Relaxed structures from a DFT study of these cases:
- a 2-atom Al cluster on hydroxylated α-Al2O3(0001), with 15.3 bridging OH per nm²
- a single Al adatom on hydroxylated α-Al2O3(0001), with 15.3 bridging OH per nm²
- a 3-atom Al cluster on hydroxylated α-Al2O3(0001), with 15.3 bridging OH per nm²
- a 4-atom Al cluster on hydroxylated α-Al2O3(0001), with 15.3 bridging OH per nm²
- a 5-atom Al cluster on hydroxylated α-Al2O3(0001), with 15.3 bridging OH per nm²
- a 6-atom Al cluster on hydroxylated α-Al2O3(0001), with 15.3 bridging OH per nm²

They can include metastable forms and reference structures, such as a clean host or a free molecule. Learned potentials proposed many of the starting structures, and made any amorphous part.

A slab (Al51H21O84, net moment 2 μB), relaxed in PBEsol with the first 35 atoms held:
156
Lattice="12.5758 0 0 -6.2879 10.891 0 0 0 26" pbc="T T F"
Al 0.001 0 2
Al 8.085 1.556 2
Al 3.594 3.112 2
Al -0.897 4.668 2
Al 7.187 6.224 2
Al 2.696 7.78 2
Al -1.796 9.336 2
O 11.002 0.59 2.137
O 1.299 1.069 2.137
O 3.871 1.453 2.137
O 6.511 2.146 2.137
O 9.383 2.625 2.137
O -0.621 3.009 2.137
O 2.019 3.702 2.137
O 4.892 4.181 2.137
O 7.464 4.565 2.137
O -2.472 5.258 2.137
O 0.401 5.737 2.137
O 2.972 6.121 2.137
O 5.612 6.814 2.137
O -4.091 7.293 2.137
O -1.519 7.677 2.137
O 1.121 8.369 2.137
O 3.994 8.848 2.137
O 6.565 9.233 2.137
O -3.37 9.925 2.137
O -0.498 10.404 2.137
O 2.074 10.788 2.137
Al 5.39 1.038 3.002
Al 0.899 2.594 3.002
Al 8.984 4.149 3.002
Al 4.492 5.705 3.002
Al 0.001 7.261 3.002
Al -4.49 8.817 3.002
Al 3.594 10.373 3.002
Al 2.694 0.517 3.293
Al 10.782 2.074 3.294
Al 6.29 3.632 3.291
Al 1.795 5.187 3.291
Al -2.694 6.744 3.294
Al 5.391 8.301 3.294
Al 0.899 9.853 3.291
O 4.275 0.069 4.29
O 6.788 0.557 4.284
O 9.603 0.931 4.286
O -0.215 1.623 4.292
O 2.296 2.113 4.286
O 5.111 2.492 4.289
O 7.865 3.18 4.296
O 10.379 3.668 4.285
O 0.619 4.043 4.289
O 3.379 4.735 4.287
O 5.891 5.227 4.293
O 8.698 5.597 4.294
O -1.118 6.291 4.285
O 1.398 6.78 4.283
O 4.212 7.155 4.294
O 6.965 7.848 4.295
O -3.096 8.338 4.287
O -0.283 8.713 4.285
O 2.48 9.402 4.288
O 4.992 9.892 4.29
O -4.772 10.269 4.289
Al 3.591 3.11 5.148
Al 0.004 0 5.173
Al 8.093 1.547 5.159
Al -0.901 4.667 5.165
Al 7.188 6.229 5.172
Al 2.691 7.779 5.165
Al -1.797 9.332 5.169
Al 5.385 1.025 5.616
Al 0.896 2.594 5.63
Al 8.984 4.149 5.626
Al 4.489 5.717 5.617
Al -0.007 7.267 5.619
Al -4.491 8.823 5.631
Al 3.597 10.366 5.628
O 8.362 0.117 6.478
O 11.189 0.475 6.487
O 1.119 0.968 6.492
O 3.874 1.687 6.475
O 6.699 2.02 6.476
O 9.196 2.514 6.483
O -0.625 3.234 6.48
O 2.218 3.603 6.486
O 4.718 4.094 6.49
O 7.45 4.788 6.505
O -2.289 5.145 6.483
O 0.201 5.629 6.463
O 2.959 6.329 6.478
O 5.799 6.685 6.516
O 8.304 7.184 6.479
O -1.522 7.907 6.475
O 1.307 8.26 6.472
O 3.81 8.729 6.486
O 6.565 9.46 6.487
O -3.185 9.822 6.489
O -0.681 10.297 6.481
Al 6.297 3.592 7.346
Al 2.7 0.526 7.434
Al 10.787 2.07 7.413
Al 1.752 5.191 7.39
Al -2.676 6.751 7.418
Al 5.396 8.3 7.423
Al 0.902 9.848 7.415
Al 8.071 1.558 7.748
Al 3.598 3.126 7.719
Al 2.665 7.795 7.75
Al 12.553 0.02 7.766
Al -0.926 4.688 7.758
Al 7.198 6.262 7.768
Al -1.817 9.366 7.757
H 3.881 5.471 8.513
O 6.924 0.45 8.633
O 9.61 1.085 8.594
O 2.458 2.042 8.634
O 5.149 2.703 8.585
O 7.709 3.135 8.627
O 10.506 3.555 8.633
H 8.543 3.675 8.596
O 0.631 4.205 8.584
O 8.746 5.772 8.584
O -1.305 6.227 8.644
O 1.508 6.669 8.591
O 4.22 7.254 8.569
O 6.769 7.785 8.649
O -2.953 8.235 8.633
O -0.269 8.873 8.59
O 5.118 9.768 8.634
O -4.762 10.442 8.61
O 4.076 0.007 8.654
H 4.847 0.621 8.691
O -0.425 1.554 8.657
H 0.331 2.189 8.681
O 3.24 4.712 8.652
H -0.527 6.834 8.654
H 7.528 8.414 8.698
O 2.278 9.322 8.652
H 3.05 9.937 8.675
O 6.201 5.117 8.891
H 6.895 4.471 9.228
H 7.302 0.165 9.48
H 9.796 1.319 9.514
H 2.796 1.814 9.519
H 5.22 3.016 9.512
H -1.686 3.276 9.481
H 0.835 4.397 9.529
H 8.873 5.984 9.522
H 1.699 6.439 9.529
H 4.31 7.378 9.539
H -2.569 7.931 9.472
H -0.09 9.103 9.512
H 5.464 9.459 9.488
H -4.593 10.693 9.529
Al 3.121 4.7 10.718
Al 5.668 5.614 10.814

A slab (Al51H21O84, net moment 2 μB), relaxed in rev-vdW-DF2 with the first 35 atoms held:
156
Lattice="12.5758 0 0 -6.2879 10.891 0 0 0 26" pbc="T T F"
Al 0.001 0 2
Al 8.085 1.556 2
Al 3.594 3.112 2
Al -0.897 4.668 2
Al 7.187 6.224 2
Al 2.696 7.78 2
Al -1.796 9.336 2
O 11.002 0.59 2.137
O 1.299 1.069 2.137
O 3.871 1.453 2.137
O 6.511 2.146 2.137
O 9.383 2.625 2.137
O -0.621 3.009 2.137
O 2.019 3.702 2.137
O 4.892 4.181 2.137
O 7.464 4.565 2.137
O -2.472 5.258 2.137
O 0.401 5.737 2.137
O 2.972 6.121 2.137
O 5.612 6.814 2.137
O -4.091 7.293 2.137
O -1.519 7.677 2.137
O 1.121 8.369 2.137
O 3.994 8.848 2.137
O 6.565 9.233 2.137
O -3.37 9.925 2.137
O -0.498 10.404 2.137
O 2.074 10.788 2.137
Al 5.39 1.038 3.002
Al 0.899 2.594 3.002
Al 8.984 4.149 3.002
Al 4.492 5.705 3.002
Al 0.001 7.261 3.002
Al -4.49 8.817 3.002
Al 3.594 10.373 3.002
Al 2.694 0.517 3.301
Al 10.782 2.074 3.301
Al 6.29 3.632 3.299
Al 1.795 5.188 3.3
Al -2.694 6.743 3.302
Al 5.391 8.301 3.303
Al 0.899 9.853 3.299
O 4.274 0.068 4.301
O 6.789 0.556 4.294
O 9.602 0.932 4.296
O -0.216 1.622 4.301
O 2.298 2.114 4.297
O 5.11 2.493 4.299
O 7.865 3.178 4.305
O 10.381 3.668 4.295
O 0.618 4.045 4.299
O 3.378 4.734 4.298
O 5.893 5.226 4.303
O 8.697 5.599 4.303
O -1.118 6.29 4.295
O 1.4 6.78 4.293
O 4.211 7.156 4.304
O 6.964 7.846 4.305
O -3.094 8.337 4.297
O -0.284 8.714 4.295
O 2.479 9.401 4.297
O 4.994 9.892 4.299
O -4.773 10.27 4.298
Al 0.004 0.001 5.187
Al 8.092 1.548 5.174
Al 3.592 3.11 5.164
Al -0.9 4.667 5.178
Al 7.189 6.229 5.187
Al 2.691 7.78 5.178
Al -1.798 9.332 5.183
Al 5.386 1.025 5.633
Al 0.896 2.595 5.646
Al 8.985 4.149 5.642
Al 4.49 5.716 5.634
Al -0.007 7.267 5.636
Al -4.492 8.822 5.647
Al 3.597 10.367 5.644
O 8.362 0.115 6.501
O 11.188 0.478 6.507
O 1.12 0.97 6.512
O 3.871 1.684 6.495
O 6.699 2.022 6.492
O 9.198 2.515 6.503
O -0.626 3.232 6.501
O 2.217 3.604 6.509
O 4.717 4.094 6.516
O 7.45 4.785 6.525
O -2.291 5.146 6.503
O 0.205 5.63 6.484
O 2.963 6.328 6.504
O 5.796 6.687 6.537
O 8.304 7.184 6.501
O -1.523 7.904 6.497
O 1.307 8.261 6.492
O 3.812 8.732 6.504
O 6.564 9.459 6.506
O -3.186 9.823 6.508
O -0.679 10.297 6.502
Al 10.787 2.071 7.441
Al 6.298 3.593 7.376
Al 1.756 5.192 7.417
Al -2.679 6.749 7.445
Al 5.396 8.302 7.448
Al 0.903 9.847 7.442
Al 2.699 0.524 7.457
Al 3.597 3.123 7.75
Al 12.554 0.021 7.791
Al 8.072 1.557 7.774
Al -0.925 4.688 7.781
Al 7.192 6.259 7.795
Al 2.67 7.796 7.772
Al -1.816 9.364 7.783
O 9.609 1.086 8.625
O 5.149 2.692 8.61
H 8.525 3.68 8.64
O 0.63 4.211 8.616
H 3.905 5.425 8.572
O 8.74 5.772 8.617
O 1.515 6.671 8.62
O 4.222 7.267 8.602
O -0.271 8.871 8.622
O -4.763 10.444 8.64
O 4.076 0.002 8.685
O 6.92 0.453 8.66
H 4.842 0.617 8.73
O -0.42 1.553 8.686
O 2.453 2.04 8.661
H 0.335 2.184 8.724
O 7.704 3.127 8.653
O 10.508 3.56 8.662
O 3.239 4.696 8.704
O -1.306 6.222 8.675
H -0.538 6.837 8.698
O 6.773 7.786 8.674
O -2.957 8.237 8.66
H 7.531 8.411 8.731
O 2.279 9.318 8.683
O 5.117 9.775 8.664
H 3.045 9.935 8.719
O 6.177 5.129 8.914
H 6.853 4.509 9.298
H 7.265 0.193 9.528
H 9.789 1.306 9.549
H 5.248 2.957 9.545
H -1.716 3.305 9.53
H -2.617 7.962 9.526
H -0.097 9.088 9.548
H 5.446 9.491 9.533
H 2.759 1.819 9.559
H 0.801 4.407 9.562
H 8.872 5.971 9.557
H 1.694 6.471 9.562
H 4.303 7.442 9.563
H -4.598 10.676 9.565
Al 3.125 4.678 10.81
Al 5.677 5.671 10.924

A slab (Al51H21O84, net moment 2 μB), relaxed in PBEsol with the first 35 atoms held:
156
Lattice="12.5758 0 0 -6.2879 10.891 0 0 0 26" pbc="T T F"
Al 0.001 0 2
Al 8.085 1.556 2
Al 3.594 3.112 2
Al -0.897 4.668 2
Al 7.187 6.224 2
Al 2.696 7.78 2
Al -1.796 9.336 2
O 11.002 0.59 2.137
O 1.299 1.069 2.137
O 3.871 1.453 2.137
O 6.511 2.146 2.137
O 9.383 2.625 2.137
O -0.621 3.009 2.137
O 2.019 3.702 2.137
O 4.892 4.181 2.137
O 7.464 4.565 2.137
O -2.472 5.258 2.137
O 0.401 5.737 2.137
O 2.972 6.121 2.137
O 5.612 6.814 2.137
O -4.091 7.293 2.137
O -1.519 7.677 2.137
O 1.121 8.369 2.137
O 3.994 8.848 2.137
O 6.565 9.233 2.137
O -3.37 9.925 2.137
O -0.498 10.404 2.137
O 2.074 10.788 2.137
Al 5.39 1.038 3.002
Al 0.899 2.594 3.002
Al 8.984 4.149 3.002
Al 4.492 5.705 3.002
Al 0.001 7.261 3.002
Al -4.49 8.817 3.002
Al 3.594 10.373 3.002
Al 2.696 0.518 3.294
Al 10.783 2.075 3.291
Al 6.287 3.632 3.291
Al 1.797 5.187 3.292
Al -2.694 6.743 3.294
Al 5.391 8.299 3.292
Al 0.898 9.852 3.293
O 4.276 0.068 4.292
O 6.787 0.561 4.292
O 9.603 0.934 4.287
O -0.216 1.622 4.29
O 2.296 2.112 4.286
O 5.112 2.488 4.293
O 7.867 3.178 4.291
O 10.378 3.667 4.29
O 0.616 4.044 4.286
O 3.374 4.736 4.285
O 5.89 5.224 4.287
O 8.699 5.597 4.291
O -1.117 6.29 4.29
O 1.396 6.782 4.287
O 4.209 7.157 4.286
O 6.971 7.846 4.288
O -3.093 8.335 4.289
O -0.281 8.714 4.289
O 2.478 9.404 4.289
O 4.992 9.892 4.287
O -4.77 10.266 4.288
Al 8.09 1.555 5.149
Al 3.589 3.111 5.162
Al -0.895 4.667 5.166
Al 7.185 6.224 5.167
Al 2.693 7.779 5.166
Al -1.795 9.334 5.169
Al -6.282 10.887 5.167
Al 5.387 1.04 5.63
Al 0.895 2.59 5.625
Al 8.983 4.152 5.621
Al 4.483 5.714 5.618
Al -0.004 7.26 5.625
Al -4.491 8.813 5.627
Al 3.598 10.367 5.621
O 8.355 0.117 6.469
O 11.189 0.476 6.483
O 1.115 0.961 6.485
O 3.869 1.678 6.483
O 6.704 2.047 6.514
O 9.196 2.519 6.495
O -0.624 3.233 6.48
O 2.2 3.586 6.484
O 4.689 4.076 6.465
O 7.46 4.769 6.493
O -2.288 5.144 6.487
O 0.214 5.629 6.482
O 2.967 6.346 6.477
O 5.801 6.7 6.476
O 8.3 7.176 6.486
O -1.519 7.903 6.485
O 1.303 8.257 6.486
O 3.808 8.74 6.483
O 6.565 9.454 6.48
O -3.184 9.811 6.489
O -0.68 10.303 6.49
Al 2.697 0.515 7.418
Al 10.8 2.071 7.415
Al 6.24 3.65 7.384
Al 1.797 5.183 7.41
Al -2.688 6.739 7.419
Al 5.394 8.293 7.411
Al 0.896 9.844 7.415
Al 8.092 1.536 7.711
Al 12.557 0.016 7.753
Al 3.562 3.127 7.752
Al -0.916 4.689 7.752
Al 7.168 6.242 7.758
Al 2.672 7.796 7.752
Al -1.822 9.355 7.759
O 9.625 1.073 8.581
O 2.442 1.993 8.649
O 5.128 2.663 8.597
O 10.511 3.555 8.629
H 8.534 3.771 8.598
O 0.625 4.191 8.593
O 3.172 4.663 8.646
O 6.021 5.104 8.591
O 8.714 5.731 8.589
O 1.537 6.662 8.639
O 4.218 7.304 8.592
O -2.955 8.214 8.64
O -0.272 8.879 8.604
O 5.133 9.772 8.64
O -4.764 10.415 8.598
O 6.955 0.466 8.659
H 4.83 0.621 8.693
O -0.415 1.549 8.655
H 0.35 2.173 8.679
O 7.776 3.117 8.718
H 3.936 5.289 8.651
O -1.314 6.215 8.658
H -0.546 6.835 8.679
O 6.766 7.768 8.657
H 7.531 8.392 8.68
O 2.275 9.331 8.651
H 3.05 9.943 8.665
O -2.217 10.884 8.661
H 7.377 0.137 9.474
H 9.791 1.268 9.518
H 2.867 1.697 9.472
H 5.223 2.951 9.537
H -1.701 3.265 9.483
H 0.796 4.456 9.508
H 6.198 4.901 9.542
H 8.849 5.943 9.526
H 1.959 6.353 9.458
H 4.392 7.566 9.507
H -2.556 7.905 9.47
H -0.112 9.153 9.518
H 5.553 9.463 9.46
H -4.593 10.693 9.509
Al 7.581 2.903 10.607
Al 5.897 4.057 12.168

A slab (Al51H21O84, net moment 2 μB), relaxed in rev-vdW-DF2 with the first 35 atoms held:
156
Lattice="12.5758 0 0 -6.2879 10.891 0 0 0 26" pbc="T T F"
Al 0.001 0 2
Al 8.085 1.556 2
Al 3.594 3.112 2
Al -0.897 4.668 2
Al 7.187 6.224 2
Al 2.696 7.78 2
Al -1.796 9.336 2
O 11.002 0.59 2.137
O 1.299 1.069 2.137
O 3.871 1.453 2.137
O 6.511 2.146 2.137
O 9.383 2.625 2.137
O -0.621 3.009 2.137
O 2.019 3.702 2.137
O 4.892 4.181 2.137
O 7.464 4.565 2.137
O -2.472 5.258 2.137
O 0.401 5.737 2.137
O 2.972 6.121 2.137
O 5.612 6.814 2.137
O -4.091 7.293 2.137
O -1.519 7.677 2.137
O 1.121 8.369 2.137
O 3.994 8.848 2.137
O 6.565 9.233 2.137
O -3.37 9.925 2.137
O -0.498 10.404 2.137
O 2.074 10.788 2.137
Al 5.39 1.038 3.002
Al 0.899 2.594 3.002
Al 8.984 4.149 3.002
Al 4.492 5.705 3.002
Al 0.001 7.261 3.002
Al -4.49 8.817 3.002
Al 3.594 10.373 3.002
Al 2.695 0.518 3.302
Al 10.783 2.075 3.3
Al 6.287 3.632 3.3
Al 1.796 5.187 3.3
Al -2.694 6.743 3.302
Al 5.391 8.299 3.301
Al 0.898 9.853 3.301
O 4.275 0.067 4.302
O 6.789 0.561 4.302
O 9.602 0.935 4.298
O -0.217 1.621 4.3
O 2.297 2.112 4.295
O 5.111 2.49 4.303
O 7.866 3.177 4.302
O 10.38 3.667 4.3
O 0.615 4.045 4.296
O 3.373 4.735 4.295
O 5.892 5.224 4.296
O 8.699 5.599 4.301
O -1.117 6.289 4.3
O 1.398 6.781 4.297
O 4.208 7.158 4.296
O 6.97 7.845 4.298
O -3.091 8.335 4.299
O -0.282 8.715 4.299
O 2.477 9.403 4.3
O 4.993 9.892 4.297
O -4.771 10.268 4.298
Al 8.09 1.555 5.165
Al 3.589 3.112 5.176
Al -0.896 4.666 5.181
Al 7.185 6.225 5.18
Al 2.693 7.779 5.18
Al -1.795 9.334 5.184
Al -6.283 10.888 5.181
Al 5.386 1.04 5.646
Al 0.895 2.59 5.642
Al 8.984 4.152 5.638
Al 4.484 5.714 5.634
Al -0.004 7.26 5.642
Al -4.491 8.814 5.644
Al 3.598 10.368 5.639
O 8.355 0.116 6.492
O 11.189 0.478 6.503
O 1.117 0.961 6.506
O 3.867 1.676 6.503
O 6.702 2.048 6.533
O 9.196 2.521 6.519
O -0.625 3.231 6.502
O 2.198 3.588 6.503
O 4.692 4.077 6.484
O 7.461 4.767 6.514
O -2.288 5.146 6.507
O 0.216 5.629 6.504
O 2.966 6.344 6.5
O 5.8 6.703 6.495
O 8.303 7.178 6.506
O -1.52 7.901 6.506
O 1.303 8.258 6.506
O 3.81 8.741 6.504
O 6.564 9.452 6.502
O -3.185 9.813 6.508
O -0.678 10.303 6.51
Al 2.698 0.515 7.445
Al 10.799 2.07 7.442
Al 6.242 3.648 7.409
Al 1.798 5.183 7.438
Al -2.687 6.74 7.446
Al 5.394 8.293 7.439
Al 0.898 9.844 7.441
Al 8.089 1.54 7.742
Al 12.558 0.016 7.78
Al 3.563 3.126 7.776
Al -0.916 4.689 7.779
Al 7.17 6.244 7.78
Al 2.673 7.797 7.778
Al -1.82 9.355 7.785
O 9.623 1.076 8.61
O 5.127 2.661 8.619
H 8.526 3.759 8.638
O 0.625 4.193 8.624
O 6.018 5.108 8.615
O 8.712 5.736 8.622
O 4.217 7.306 8.624
O -0.273 8.879 8.634
O -4.764 10.418 8.629
O 6.945 0.469 8.681
H 4.83 0.617 8.733
O -0.414 1.545 8.686
O 2.438 2 8.675
H 0.348 2.168 8.722
O 10.508 3.56 8.657
O 3.175 4.659 8.677
H 3.934 5.287 8.692
O -1.313 6.213 8.689
O 1.532 6.668 8.666
H -0.549 6.831 8.722
O 6.767 7.765 8.687
O -2.96 8.22 8.666
H 7.528 8.387 8.723
O 2.276 9.328 8.682
O 5.128 9.778 8.666
H 3.046 9.941 8.709
O -2.215 10.882 8.691
O 7.768 3.113 8.764
H 7.323 0.168 9.526
H 9.796 1.246 9.549
H 2.822 1.732 9.526
H -1.738 3.298 9.533
H 0.795 4.432 9.546
H 1.911 6.389 9.515
H 4.39 7.548 9.545
H -2.6 7.941 9.523
H 5.506 9.499 9.515
H -4.594 10.669 9.547
H 5.216 2.923 9.564
H 6.191 4.924 9.566
H 8.848 5.943 9.56
H -0.111 9.128 9.555
Al 7.592 2.93 10.693
Al 5.752 4.094 12.158

A slab (Al52H21O84, net moment 1 μB), relaxed in r2SCAN+rVV10 with the first 35 atoms held:
157
Lattice="12.5758 0 0 -6.2879 10.891 0 0 0 26" pbc="T T F"
Al 0.001 0 2
Al 8.085 1.556 2
Al 3.594 3.112 2
Al -0.897 4.668 2
Al 7.187 6.224 2
Al 2.696 7.78 2
Al -1.796 9.336 2
O 11.002 0.59 2.137
O 1.299 1.069 2.137
O 3.871 1.453 2.137
O 6.511 2.146 2.137
O 9.383 2.625 2.137
O -0.621 3.009 2.137
O 2.019 3.702 2.137
O 4.892 4.181 2.137
O 7.464 4.565 2.137
O -2.472 5.258 2.137
O 0.401 5.737 2.137
O 2.972 6.121 2.137
O 5.612 6.814 2.137
O -4.091 7.293 2.137
O -1.519 7.677 2.137
O 1.121 8.369 2.137
O 3.994 8.848 2.137
O 6.565 9.233 2.137
O -3.37 9.925 2.137
O -0.498 10.404 2.137
O 2.074 10.788 2.137
Al 5.39 1.038 3.002
Al 0.899 2.594 3.002
Al 8.984 4.149 3.002
Al 4.492 5.705 3.002
Al 0.001 7.261 3.002
Al -4.49 8.817 3.002
Al 3.594 10.373 3.002
Al 2.694 0.518 3.28
Al 10.779 2.074 3.279
Al 6.291 3.632 3.279
Al 1.797 5.188 3.279
Al -2.695 6.742 3.28
Al 5.391 8.298 3.283
Al 0.901 9.854 3.279
O 4.276 0.065 4.282
O 6.787 0.554 4.276
O 9.598 0.929 4.276
O -0.216 1.623 4.276
O 2.298 2.119 4.282
O 5.105 2.488 4.279
O 7.871 3.176 4.276
O 10.382 3.671 4.275
O 0.617 4.045 4.28
O 3.377 4.733 4.278
O 5.889 5.225 4.28
O 8.699 5.601 4.276
O -1.115 6.292 4.276
O 1.401 6.782 4.278
O 4.206 7.152 4.283
O 6.971 7.846 4.281
O -3.094 8.344 4.284
O -0.282 8.713 4.28
O 2.481 9.399 4.279
O 4.993 9.891 4.278
O -4.772 10.268 4.282
Al 12.574 0 5.15
Al 3.596 3.116 5.14
Al -0.903 4.668 5.147
Al -1.794 9.335 5.146
Al 8.09 1.552 5.15
Al 7.19 6.223 5.156
Al 2.695 7.779 5.157
Al 5.397 1.032 5.605
Al 0.893 2.601 5.612
Al 8.982 4.145 5.611
Al 4.494 5.708 5.61
Al -0.003 7.266 5.608
Al -4.494 8.817 5.62
Al 3.591 10.366 5.616
O 1.101 0.964 6.447
O 6.706 2.031 6.443
O 0.204 5.63 6.447
O 8.359 0.113 6.462
O 11.184 0.473 6.464
O 3.866 1.655 6.462
O 9.204 2.513 6.458
O -0.622 3.234 6.461
O 2.216 3.608 6.48
O 4.7 4.071 6.47
O 7.462 4.788 6.457
O -2.292 5.143 6.462
O 2.973 6.319 6.48
O 5.799 6.698 6.467
O 8.3 7.186 6.467
O -1.53 7.899 6.453
O 1.312 8.253 6.46
O 3.812 8.729 6.466
O 6.566 9.456 6.469
O -3.182 9.83 6.494
O -0.69 10.297 6.481
Al 2.652 0.529 7.374
Al 10.78 2.069 7.398
Al 6.311 3.623 7.373
Al 1.76 5.196 7.367
Al -2.7 6.733 7.402
Al 5.396 8.29 7.405
Al 0.916 9.843 7.408
Al 12.543 0.012 7.723
Al 8.071 1.567 7.721
Al 3.604 3.091 7.699
Al -0.929 4.681 7.718
Al 7.163 6.237 7.734
Al 2.685 7.789 7.735
Al -1.797 9.322 7.704
O 2.439 2.003 8.54
O 5.153 2.615 8.511
O 6.923 0.444 8.58
H 4.906 0.622 8.582
O 9.606 1.094 8.566
O -0.425 1.537 8.617
O 7.665 3.091 8.606
O -2.046 3.553 8.604
O 0.627 4.231 8.573
O 6.02 5.099 8.589
H 4.022 5.238 8.647
O 8.704 5.768 8.57
O -1.326 6.204 8.611
O 1.554 6.647 8.573
H -0.585 6.831 8.648
O 4.224 7.305 8.569
O 6.764 7.758 8.629
O -2.947 8.239 8.594
O -0.265 8.861 8.556
O 2.275 9.307 8.626
O 5.139 9.771 8.608
O -4.764 10.468 8.587
H 0.322 2.156 8.656
H 8.415 3.706 8.66
O 3.265 4.61 8.738
H 7.519 8.367 8.678
H 3.021 9.928 8.676
O -2.132 10.884 8.712
H 5.42 2.775 9.428
H 7.162 0.243 9.489
H 9.761 1.318 9.484
H 2.591 1.879 9.505
H -1.691 3.293 9.458
H 0.692 4.555 9.485
H 6.304 4.837 9.47
H 8.875 5.977 9.489
H 1.734 6.452 9.507
H 4.372 7.507 9.494
H -2.658 8.028 9.489
H -0.112 9.025 9.491
H 5.488 9.51 9.464
H -4.704 10.791 9.495
Al 2.894 4.454 10.699
Al -2.293 10.724 10.697
Al 4.235 2.302 11.466

A slab (Al52H21O84, net moment 1 μB), relaxed in r2SCAN+rVV10 with the first 35 atoms held:
157
Lattice="12.5758 0 0 -6.2879 10.891 0 0 0 26" pbc="T T F"
Al 0.001 0 2
Al 8.085 1.556 2
Al 3.594 3.112 2
Al -0.897 4.668 2
Al 7.187 6.224 2
Al 2.696 7.78 2
Al -1.796 9.336 2
O 11.002 0.59 2.137
O 1.299 1.069 2.137
O 3.871 1.453 2.137
O 6.511 2.146 2.137
O 9.383 2.625 2.137
O -0.621 3.009 2.137
O 2.019 3.702 2.137
O 4.892 4.181 2.137
O 7.464 4.565 2.137
O -2.472 5.258 2.137
O 0.401 5.737 2.137
O 2.972 6.121 2.137
O 5.612 6.814 2.137
O -4.091 7.293 2.137
O -1.519 7.677 2.137
O 1.121 8.369 2.137
O 3.994 8.848 2.137
O 6.565 9.233 2.137
O -3.37 9.925 2.137
O -0.498 10.404 2.137
O 2.074 10.788 2.137
Al 5.39 1.038 3.002
Al 0.899 2.594 3.002
Al 8.984 4.149 3.002
Al 4.492 5.705 3.002
Al 0.001 7.261 3.002
Al -4.49 8.817 3.002
Al 3.594 10.373 3.002
Al 2.694 0.519 3.276
Al 10.778 2.074 3.279
Al 6.292 3.633 3.279
Al 1.797 5.19 3.28
Al -2.695 6.741 3.279
Al 5.389 8.298 3.279
Al 0.901 9.853 3.28
O 4.276 0.069 4.282
O 6.786 0.558 4.277
O 9.597 0.931 4.278
O -0.216 1.625 4.28
O 2.298 2.118 4.281
O 5.106 2.487 4.279
O 7.869 3.179 4.277
O 10.383 3.669 4.279
O 0.618 4.044 4.286
O 3.374 4.735 4.283
O 5.891 5.228 4.277
O 8.704 5.6 4.276
O -1.111 6.29 4.284
O 1.398 6.78 4.282
O 4.208 7.155 4.279
O 6.972 7.847 4.279
O -3.093 8.338 4.275
O -0.281 8.711 4.279
O 2.476 9.4 4.282
O 4.987 9.891 4.273
O -4.774 10.273 4.281
Al 3.597 3.118 5.141
Al -1.791 9.328 5.138
Al 6.276 10.886 5.146
Al 8.087 1.556 5.152
Al -0.903 4.668 5.155
Al 7.192 6.223 5.154
Al 2.696 7.779 5.158
Al 5.401 1.036 5.6
Al 0.889 2.609 5.604
Al 8.985 4.152 5.611
Al 4.498 5.718 5.613
Al 0.002 7.254 5.62
Al -4.5 8.808 5.609
Al 3.582 10.37 5.618
O 4.721 4.074 6.45
O -3.174 9.817 6.446
O 8.347 0.119 6.464
O 11.187 0.476 6.459
O 1.11 0.988 6.46
O 3.867 1.68 6.471
O 6.694 2.042 6.453
O 9.191 2.513 6.453
O -0.626 3.228 6.47
O 2.209 3.579 6.493
O 7.47 4.796 6.457
O -2.282 5.146 6.463
O 0.227 5.615 6.476
O 2.972 6.343 6.462
O 5.803 6.71 6.462
O 8.308 7.187 6.462
O -1.527 7.892 6.46
O 1.303 8.253 6.472
O 3.808 8.742 6.468
O 6.562 9.467 6.45
O -0.69 10.294 6.468
Al 2.675 0.505 7.279
Al 10.749 2.06 7.387
Al 6.323 3.646 7.391
Al 1.814 5.188 7.398
Al -2.691 6.732 7.423
Al 5.396 8.306 7.404
Al 0.902 9.843 7.416
Al -0.016 0.029 7.729
Al 8.049 1.572 7.725
Al 3.643 3.162 7.706
Al -0.915 4.675 7.722
Al 7.171 6.255 7.729
Al 2.677 7.8 7.734
Al -1.81 9.318 7.701
H 5.008 0.56 8.456
O -4.725 10.504 8.516
O 4.15 0.079 8.574
O 6.882 0.459 8.572
O 9.578 1.085 8.557
O -0.478 1.536 8.62
O 5.158 2.672 8.554
O 7.677 3.103 8.61
O 10.51 3.556 8.583
H 8.439 3.705 8.65
O 0.632 4.148 8.618
O 3.181 4.651 8.611
O 6.041 5.122 8.592
O 8.705 5.786 8.582
O -1.314 6.187 8.624
O 1.546 6.651 8.607
O 4.217 7.334 8.576
O 6.765 7.774 8.617
O -2.962 8.255 8.581
O -0.292 8.893 8.574
O 2.263 9.318 8.624
O 5.16 9.791 8.611
H 0.118 2.29 8.691
H 3.92 5.281 8.679
H -0.584 6.824 8.688
H 7.528 8.374 8.659
H 3.003 9.946 8.671
O 2.627 1.994 8.76
H 1.841 2.475 9.056
H 7.073 0.258 9.492
H 9.771 1.264 9.477
H 5.313 2.864 9.484
H -1.812 3.33 9.48
H 0.722 4.515 9.502
H 6.366 4.866 9.459
H 8.871 6.035 9.493
H 1.888 6.423 9.474
H 4.388 7.563 9.49
H -2.764 8.162 9.524
H -0.2 9.059 9.518
H 5.504 9.553 9.477
H -4.594 10.505 9.498
Al 3.437 0.895 10.166
Al -2.475 9.983 11.959
Al 2.385 1.069 12.448
